Relaxed structures: Fm-3m Pd(111) on I4/mcm Mo5Ge3(110)

5 cells of Pd(111) on 1 of Mo5Ge3(110), with [1-21] along [001]; the film is strained by +3.8% and +0.9% in the plane and −2.0% along its normal. The learned potential PET-MAD placed the film on the substrate, for up to three pairs of terminations. DFT then relaxed up to 6 Å on each side of the interface, with the rest of the substrate held and the rest of the film rigid, and the same atoms of each slab alone.

The interface (Ge12Mo20Pd30), relaxed in r2SCAN+rVV10:
62
Lattice="4.953 0 0 2.4765 6.952 0 0 0 40.32" pbc="T T F"
Ge 3.71 0.004 7.361
Ge 3.71 6.951 7.356
Ge 4.959 3.475 8.322
Mo 2.476 2.094 8.476
Mo 2.477 4.859 8.477
Mo 4.951 1.11 9.459
Mo 4.955 5.843 9.464
Ge 2.473 1.118 10.823
Mo 3.725 3.475 10.797
Mo 6.177 3.477 10.798
Ge 2.478 5.837 10.822
Mo 4.951 1.07 12.175
Mo 4.953 5.882 12.174
Ge 4.953 3.476 13.135
Mo 2.477 2.135 13.217
Mo 2.477 4.817 13.217
Ge 1.238 0 14.276
Ge 3.715 0 14.276
Mo 4.942 2.123 15.348
Mo 4.961 4.829 15.347
Ge 2.47 3.476 15.4
Mo 2.486 1.069 16.425
Mo 2.462 5.885 16.424
Ge 4.968 1.117 17.726
Mo 1.254 3.473 17.735
Mo 3.712 3.477 17.73
Ge 4.937 5.836 17.726
Mo 2.492 1.055 19.114
Mo 2.431 5.898 19.107
Mo 4.944 2.159 20.002
Mo 4.975 4.804 20.009
Ge 2.499 3.479 20.177
Pd 3.963 0.64 21.837
Pd 3.96 6.272 21.837
Pd 1.594 2.028 22.037
Pd 6.55 4.878 22.063
Pd 4.12 3.458 22.16
Pd 0.66 0.679 24.192
Pd 5.619 6.254 24.197
Pd 3.197 2.051 24.273
Pd 5.715 3.461 24.305
Pd 3.202 4.885 24.279
Pd 2.302 0.698 26.433
Pd 2.307 6.281 26.432
Pd 4.812 2.096 26.463
Pd 2.35 3.488 26.462
Pd 4.817 4.886 26.463
Pd 3.951 0.733 28.632
Pd 1.475 2.123 28.632
Pd 3.951 3.514 28.632
Pd 6.428 4.904 28.632
Pd 3.951 6.294 28.632
Pd 0.636 0.731 30.807
Pd 3.112 2.121 30.807
Pd 5.589 3.512 30.807
Pd 3.112 4.902 30.807
Pd 5.589 6.293 30.807
Pd 2.276 0.733 33.009
Pd 4.752 2.124 33.009
Pd 2.276 3.514 33.009
Pd 4.752 4.904 33.009
Pd 2.276 6.295 33.009

The strained slab of Fm-3m Pd(111) alone (Pd30), relaxed in r2SCAN+rVV10:
30
Lattice="4.953 0 0 2.4765 6.952 0 0 0 24" pbc="T T F"
Pd 4.068 0.699 6.536
Pd 1.599 2.091 6.537
Pd 4.077 3.481 6.538
Pd 6.549 4.872 6.537
Pd 4.069 6.261 6.537
Pd 0.726 0.699 8.739
Pd 3.204 2.087 8.739
Pd 5.682 3.48 8.74
Pd 3.205 4.868 8.74
Pd 5.679 6.26 8.74
Pd 2.341 0.695 10.913
Pd 4.817 2.085 10.911
Pd 2.341 3.474 10.911
Pd 4.818 4.867 10.911
Pd 2.341 6.255 10.911
Pd 3.962 0.691 13.087
Pd 1.485 2.082 13.087
Pd 3.962 3.472 13.087
Pd 6.438 4.862 13.087
Pd 3.962 6.253 13.087
Pd 0.646 0.69 15.262
Pd 3.123 2.08 15.262
Pd 5.599 3.47 15.262
Pd 3.123 4.861 15.262
Pd 5.599 6.251 15.262
Pd 2.286 0.692 17.464
Pd 4.763 2.082 17.464
Pd 2.286 3.473 17.464
Pd 4.763 4.863 17.464
Pd 2.286 6.253 17.464

The interface (Ge12Mo20Pd30), relaxed in r2SCAN+rVV10:
62
Lattice="4.953 0 0 2.4765 6.952 0 0 0 40.32" pbc="T T F"
Ge 3.707 0 7.216
Ge 4.962 3.472 7.982
Mo 2.499 2.094 8.227
Mo 2.456 4.859 8.23
Mo 5.069 1.089 9.143
Mo 4.838 5.86 9.151
Ge 2.513 1.117 10.539
Mo 3.731 3.465 10.474
Mo 6.174 3.487 10.477
Ge 2.438 5.838 10.539
Mo 4.955 1.069 11.861
Mo 4.948 5.884 11.86
Ge 4.953 3.476 12.831
Mo 2.477 2.135 12.912
Mo 2.477 4.817 12.912
Ge 1.238 0 13.971
Ge 3.715 0 13.971
Mo 4.953 2.135 15.03
Mo 4.953 4.817 15.03
Ge 2.477 3.476 15.112
Mo 2.516 1.075 16.094
Mo 2.451 5.886 16.098
Ge 5 1.135 17.448
Ge 4.929 5.84 17.418
Mo 1.259 3.469 17.465
Mo 3.71 3.479 17.465
Mo 2.593 1.155 18.75
Mo 2.388 5.808 18.743
Mo 4.958 4.717 19.713
Mo 4.929 2.134 19.837
Ge 2.457 3.492 20.044
Ge 3.825 6.911 20.593
Pd 6.181 6.761 21.217
Pd 3.354 2.449 22.114
Pd 5.833 3.945 22.065
Pd 3.366 5.163 22.123
Pd 0.855 1.287 22.399
Pd 4.955 5.379 24.297
Pd 2.441 6.694 24.332
Pd 2.538 1.156 24.397
Pd 4.912 2.636 24.44
Pd 2.441 3.933 24.357
Pd 6.534 5.385 26.542
Pd 4.071 6.769 26.548
Pd 4.093 1.202 26.58
Pd 1.607 2.596 26.575
Pd 4.06 4.017 26.574
Pd 0.744 1.238 28.745
Pd 3.22 2.628 28.745
Pd 5.697 4.018 28.745
Pd 3.22 5.409 28.745
Pd 5.697 6.799 28.745
Pd 2.382 1.236 30.92
Pd 4.858 2.626 30.92
Pd 2.382 4.017 30.92
Pd 4.858 5.407 30.92
Pd 7.335 6.797 30.92
Pd 4.021 1.238 33.122
Pd 1.545 2.629 33.122
Pd 4.021 4.019 33.122
Pd 6.498 5.409 33.122
Pd 4.021 6.8 33.122

The interface (Ge12Mo20Pd30), relaxed in r2SCAN+rVV10:
62
Lattice="4.953 0 0 2.4765 6.952 0 0 0 38.4" pbc="T T F"
Ge 4.96 3.475 6.527
Mo 2.48 2.276 6.807
Mo 2.482 4.679 6.808
Mo 4.955 1.153 7.704
Mo 4.956 5.801 7.708
Ge 2.473 1.099 9.016
Mo 3.724 3.475 8.99
Mo 6.177 3.477 8.989
Ge 2.476 5.855 9.017
Mo 4.951 1.083 10.347
Mo 4.954 5.869 10.345
Mo 2.477 2.139 11.397
Ge 4.952 3.477 11.35
Mo 2.477 4.812 11.398
Ge 1.238 0 12.473
Ge 3.715 0 12.473
Mo 4.953 2.135 13.532
Mo 4.953 4.817 13.532
Ge 2.477 3.476 13.614
Mo 2.49 1.07 14.573
Mo 2.461 5.883 14.572
Ge 4.955 1.124 15.932
Ge 4.945 5.829 15.932
Mo 1.248 3.474 15.974
Mo 3.702 3.48 15.978
Mo 2.485 1.137 17.258
Mo 2.458 5.818 17.261
Mo 4.945 2.194 18.306
Mo 4.969 4.762 18.308
Ge 2.481 3.479 18.498
Ge 3.711 0.011 19.247
Ge 3.71 6.945 19.235
Pd 2.466 2.071 20.546
Pd 2.461 4.875 20.557
Pd 4.906 3.468 20.723
Pd 4.958 0.802 21.127
Pd 4.951 6.134 21.122
Pd 1.536 3.47 22.983
Pd 3.995 2.13 23.148
Pd 3.986 4.812 23.149
Pd 1.633 0.709 23.21
Pd 6.58 6.234 23.208
Pd 5.658 2.121 25.317
Pd 3.137 3.493 25.338
Pd 5.649 4.868 25.322
Pd 3.214 0.714 25.369
Pd 3.21 6.276 25.367
Pd 4.803 0.735 27.524
Pd 2.326 2.126 27.524
Pd 4.803 3.516 27.524
Pd 2.326 4.907 27.524
Pd 4.803 6.297 27.524
Pd 1.488 0.734 29.698
Pd 3.964 2.124 29.698
Pd 1.488 3.514 29.698
Pd 3.964 4.905 29.698
Pd 6.441 6.295 29.698
Pd 3.127 0.736 31.901
Pd 5.604 2.126 31.901
Pd 3.127 3.517 31.901
Pd 5.604 4.907 31.901
Pd 3.127 6.298 31.901
